Relaxed structures: F-43m ZnTe(110) on R-3m B6P(10-11)

2 cells of ZnTe(110) on 2 of B6P(10-11), with [001] along [1-210]; the film is strained by −0.1% and −1.9% in the plane and +0.9% along its normal. The learned potential PET-MAD placed the film on the substrate, for up to three pairs of terminations. DFT then relaxed up to 6 Å on each side of the interface, with the rest of the substrate held and the rest of the film rigid, and the same atoms of each slab alone.

The interface (96 B, 16 P, 18 Te and 18 Zn atoms), relaxed in r2SCAN+rVV10:
148
Lattice="-3.4073 4.905 0 -7.0609 -4.905 0 0 0 51.2" pbc="T T F"
P -6.013 -0.545 6.762
P -4.186 4.36 6.762
B -8.741 -2.436 7.552
B -3.507 -2.436 7.552
B -8.269 1.526 7.609
B -3.035 1.526 7.609
B -5.042 -1.701 7.961
B -6.76 0.77 7.96
B -1.526 0.77 7.96
B -3.215 3.204 7.961
B -7.638 -2.868 8.834
B -8.76 -1.252 8.834
B -3.526 -1.252 8.834
B -5.811 2.037 8.834
B -5.945 -2.987 8.905
B -8.285 0.376 8.906
B -3.051 0.376 8.906
B -4.118 1.918 8.905
B -4.987 -1.753 9.74
B -6.792 0.843 9.739
B -1.558 0.843 9.739
B -3.161 3.152 9.74
B -8.653 -2.376 10.203
B -3.419 -2.375 10.203
B -4.878 -3.388 10.387
B -3.051 1.517 10.387
P -5.971 -0.512 10.793
P -0.737 -0.512 10.793
P -7.657 -1.683 11.679
P -2.422 -1.683 11.679
B -5.337 -3.707 12.051
B -3.51 1.198 12.051
B -6.808 -4.729 12.259
B -4.981 0.176 12.259
B -6.832 -3.048 12.727
B -8.648 -0.434 12.727
B -3.414 -0.434 12.727
B -5.005 1.857 12.727
B -5.337 -2.566 13.539
B -7.674 0.799 13.539
B -2.44 0.799 13.539
B -3.51 2.339 13.539
B -4.885 -0.899 13.66
B -5.955 0.641 13.66
B -0.721 0.641 13.66
B -3.058 4.006 13.66
B -6.808 -3.031 14.472
B -8.624 -0.417 14.472
B -3.39 -0.417 14.472
B -4.981 1.874 14.472
B -5.241 -3.641 14.94
B -3.414 1.264 14.94
B -6.712 -4.663 15.148
B -4.885 0.242 15.148
P -7.799 -1.782 15.52
P -2.565 -1.782 15.52
P -4.249 -2.952 16.417
P -2.422 1.953 16.417
B -5.337 -0.071 16.789
B -0.103 -0.071 16.789
B -6.808 -1.093 16.997
B -1.574 -1.093 16.997
B -5.241 -1.703 17.465
B -6.832 0.588 17.465
B -1.598 0.588 17.465
B -3.414 3.202 17.465
B -7.163 -3.835 18.277
B -9.501 -0.47 18.277
B -4.267 -0.47 18.277
B -5.337 1.07 18.277
B -6.712 -2.168 18.398
B -7.782 -0.628 18.398
B -2.548 -0.628 18.398
B -4.885 2.737 18.398
B -5.216 -1.686 19.21
B -6.808 0.605 19.21
B -1.574 0.605 19.21
B -3.39 3.219 19.21
B -5.241 -0.005 19.678
B -0.007 -0.005 19.678
B -6.712 -1.027 19.886
B -1.478 -1.027 19.886
P -4.378 -3.037 20.217
P -2.565 1.851 20.293
P -9.503 0.669 21.164
P -4.227 0.698 21.156
B -7.254 -1.419 21.456
B -3.308 -2.282 21.586
B -1.867 -1.29 21.61
B -8.696 -2.417 21.859
B -7.097 -3.018 22.246
B -8.7 -0.704 22.213
B -3.389 -0.642 22.237
B -5.202 1.96 22.204
B -4.418 -1.901 22.845
B -6.096 -1.719 22.782
B -7.137 -0.213 22.751
B -6.737 1.428 22.812
B -1.991 -0.244 23.327
B -4.33 3.118 23.291
B -2.519 3.075 23.349
B -1.409 1.471 23.379
B -8.42 -0.463 23.947
B -6.808 -2.815 24.017
B -3.632 -0.848 24.024
B -5.465 1.762 23.952
B -6.785 -1.067 24.242
B -7.117 2.309 24.278
B -8.297 -2.092 24.659
B -5.551 3.375 24.676
P -5.2 0.033 24.844
P -8.709 1.205 24.95
Zn -4.749 3.312 26.566
Te -2.022 2.809 26.812
Zn -8.299 0.412 27.086
Te -5.542 0.64 27.23
Zn -8.15 -3.215 29.045
Zn -4.49 -0.823 29.144
Te -1.902 -0.779 29.058
Te -5.545 -3.205 29.21
Te -8.975 -2.013 31.247
Zn -8.05 0.425 31.307
Te -5.427 0.456 31.264
Zn -4.527 2.923 31.261
Zn -8.121 -3.217 33.438
Te -5.499 -3.225 33.437
Zn -4.59 -0.764 33.438
Te -1.969 -0.773 33.437
Te -8.968 -1.999 35.608
Zn -8.059 0.462 35.609
Te -5.437 0.453 35.608
Zn -4.529 2.914 35.609
Zn -8.121 -3.217 37.78
Te -5.499 -3.225 37.779
Zn -4.59 -0.764 37.78
Te -1.969 -0.773 37.779
Zn -8.049 0.453 39.918
Zn -4.519 2.905 39.918
Te -8.955 -2.013 39.966
Te -5.424 0.44 39.966
Te -5.498 -3.22 42.079
Te -1.968 -0.768 42.079
Zn -8.127 -3.2 42.196
Zn -4.597 -0.748 42.196
Zn -7.784 0.075 43.75
Zn -4.253 2.528 43.75
Te -8.859 -2.143 44.487
Te -5.329 0.309 44.487

The strained slab of F-43m ZnTe(110) alone (18 Te and 18 Zn atoms), relaxed in r2SCAN+rVV10:
36
Lattice="-3.4073 4.905 0 -7.0609 -4.905 0 0 0 32" pbc="T T F"
Te -8.863 -2.152 7.121
Te -5.331 0.301 7.123
Zn -7.785 0.065 7.857
Zn -4.255 2.518 7.859
Zn -8.129 -3.21 9.413
Zn -4.6 -0.757 9.415
Te -5.5 -3.231 9.529
Te -1.97 -0.778 9.53
Te -8.956 -2.023 11.642
Te -5.429 0.431 11.644
Zn -8.053 0.443 11.692
Zn -4.52 2.896 11.692
Zn -8.125 -3.223 13.83
Te -5.503 -3.231 13.829
Zn -4.594 -0.77 13.83
Te -1.973 -0.779 13.829
Te -8.972 -2.005 16
Te -5.442 0.447 16
Zn -8.063 0.456 16.001
Zn -4.533 2.909 16.001
Zn -8.125 -3.223 18.172
Te -5.503 -3.231 18.172
Zn -4.594 -0.77 18.172
Te -1.973 -0.779 18.172
Zn -8.054 0.447 20.31
Zn -4.523 2.899 20.31
Te -8.959 -2.019 20.358
Te -5.428 0.434 20.358
Te -5.502 -3.226 22.471
Te -1.972 -0.774 22.471
Zn -8.132 -3.206 22.588
Zn -4.601 -0.754 22.588
Zn -7.788 0.069 24.142
Zn -4.258 2.522 24.142
Te -8.864 -2.149 24.879
Te -5.333 0.304 24.879
